Relaxed crystal structures

K2SnAs2 (Ibam), relaxed in r2SCAN+rVV10:
{"group": "Ibam", "cell": {"a": 7.191, "b": 13.419, "c": 6.867}, "sites": [["K", "8j", 0.1591, 0.3562, 0], ["Sn", "4a", 0, 0, 0.25], ["As", "8j", 0.1902, 0.1078, 0]]}

K2PtAs2 (Cmcm), relaxed in r2SCAN+rVV10:
{"group": "Cmcm", "cell": {"a": 10.223, "b": 7.686, "c": 6.779}, "sites": [["K", "8g", 0.2008, 0.439, 0.25], ["Pt", "4c", 0, 0.0481, 0.25], ["As", "8f", 0, 0.7715, 0.0499]]}

K2PtAs2 (Cmcm), relaxed in r2SCAN+rVV10:
{"group": "Cmcm", "cell": {"a": 6.346, "b": 14.278, "c": 6.024}, "sites": [["K", "4c", 0, 0.7971, 0.25], ["K", "4c", 0, 0.419, 0.25], ["Pt", "4a", 0, 0, 0], ["As", "8g", 0.1911, 0.112, 0.25]]}

K2GaAs2 (Pnma), relaxed in r2SCAN+rVV10:
{"group": "Pnma", "cell": {"a": 14.075, "b": 9.773, "c": 8.558}, "sites": [["K", "8d", 0.9855, 0.9613, 0.7757], ["K", "8d", 0.2334, 0.96, 0.5968], ["Ga", "4c", 0.0939, 0.25, 0.5934], ["Ga", "4c", 0.3208, 0.25, 0.7725], ["As", "4c", 0.9325, 0.25, 0.5148], ["As", "4c", 0.1546, 0.25, 0.8509], ["As", "4c", 0.2015, 0.25, 0.3804], ["As", "4c", 0.3602, 0.25, 0.502]]}

K2GaSb2 (Pnma), relaxed in r2SCAN+rVV10:
{"group": "Pnma", "cell": {"a": 15.054, "b": 10.281, "c": 9.086}, "sites": [["K", "8d", 0.9841, 0.9725, 0.773], ["K", "8d", 0.2338, 0.9701, 0.5906], ["Ga", "4c", 0.0941, 0.25, 0.5843], ["Ga", "4c", 0.3209, 0.25, 0.7766], ["Sb", "4c", 0.9309, 0.25, 0.5016], ["Sb", "4c", 0.1517, 0.25, 0.8501], ["Sb", "4c", 0.2017, 0.25, 0.3646], ["Sb", "4c", 0.3715, 0.25, 0.504]]}

K2TlSb2 (Pnma), relaxed in r2SCAN+rVV10:
{"group": "Pnma", "cell": {"a": 15.78, "b": 10.367, "c": 9.187}, "sites": [["K", "8d", 0.9796, 0.9744, 0.7827], ["K", "8d", 0.2343, 0.9764, 0.5893], ["Tl", "4c", 0.0885, 0.25, 0.5788], ["Tl", "4c", 0.3158, 0.25, 0.7912], ["Sb", "4c", 0.9252, 0.25, 0.464], ["Sb", "4c", 0.1394, 0.25, 0.8703], ["Sb", "4c", 0.2099, 0.25, 0.3539], ["Sb", "4c", 0.37, 0.25, 0.4979]]}

K2TlSb2 (Pnma), relaxed in r2SCAN:
{"group": "Pnma", "cell": {"a": 15.83, "b": 10.502, "c": 9.433}, "sites": [["K", "8d", 0.9877, 0.9791, 0.7752], ["K", "8d", 0.2395, 0.9735, 0.5768], ["Tl", "4c", 0.0932, 0.25, 0.5667], ["Tl", "4c", 0.32, 0.25, 0.7823], ["Sb", "4c", 0.9252, 0.25, 0.4727], ["Sb", "4c", 0.1437, 0.25, 0.8519], ["Sb", "4c", 0.216, 0.25, 0.3504], ["Sb", "4c", 0.3742, 0.25, 0.4962]]}

K2TlBi2 (Pnma), relaxed in r2SCAN+rVV10:
{"group": "Pnma", "cell": {"a": 16.221, "b": 10.713, "c": 8.937}, "sites": [["K", "8d", 0.9736, 0.9854, 0.7798], ["K", "8d", 0.229, 0.9891, 0.5891], ["Tl", "4c", 0.0833, 0.25, 0.577], ["Tl", "4c", 0.3137, 0.25, 0.7945], ["Bi", "4c", 0.9216, 0.25, 0.4414], ["Bi", "4c", 0.1367, 0.25, 0.8866], ["Bi", "4c", 0.2015, 0.25, 0.3307], ["Bi", "4c", 0.3697, 0.25, 0.4818]]}

K2InSb2 (Pnma), relaxed in r2SCAN+rVV10:
{"group": "Pnma", "cell": {"a": 15.582, "b": 10.339, "c": 9.315}, "sites": [["K", "8d", 0.9842, 0.9714, 0.7789], ["K", "8d", 0.2375, 0.9706, 0.5847], ["In", "4c", 0.092, 0.25, 0.5762], ["In", "4c", 0.3184, 0.25, 0.7833], ["Sb", "4c", 0.9262, 0.25, 0.4791], ["Sb", "4c", 0.1434, 0.25, 0.8582], ["Sb", "4c", 0.2103, 0.25, 0.3569], ["Sb", "4c", 0.3726, 0.25, 0.5003]]}

K2InSb2 (Cmcm), relaxed in r2SCAN+rVV10:
{"group": "Cmcm", "cell": {"a": 8.903, "b": 16.551, "c": 10.232}, "sites": [["K", "8e", 0.274, 0, 0], ["K", "8f", 0, 0.7772, 0.9631], ["In", "8g", 0.2275, 0.8266, 0.25], ["Sb", "4c", 0, 0.9411, 0.25], ["Sb", "4c", 0, 0.4082, 0.25], ["Sb", "8g", 0.1601, 0.6637, 0.25]]}

K2InSb2 (C2/m), relaxed in r2SCAN+rVV10:
{"group": "I2/m", "cell": {"a": 6.687, "b": 7.034, "c": 17.093, "beta": 99.95}, "sites": [["K", "4i", 0.8398, 0, 0.3846], ["K", "4i", 0.2838, 0, 0.1667], ["In", "4g", 0, 0.2582, 0], ["Sb", "4i", 0.6951, 0, 0.0542], ["Sb", "4i", 0.167, 0.5, 0.1288]]}
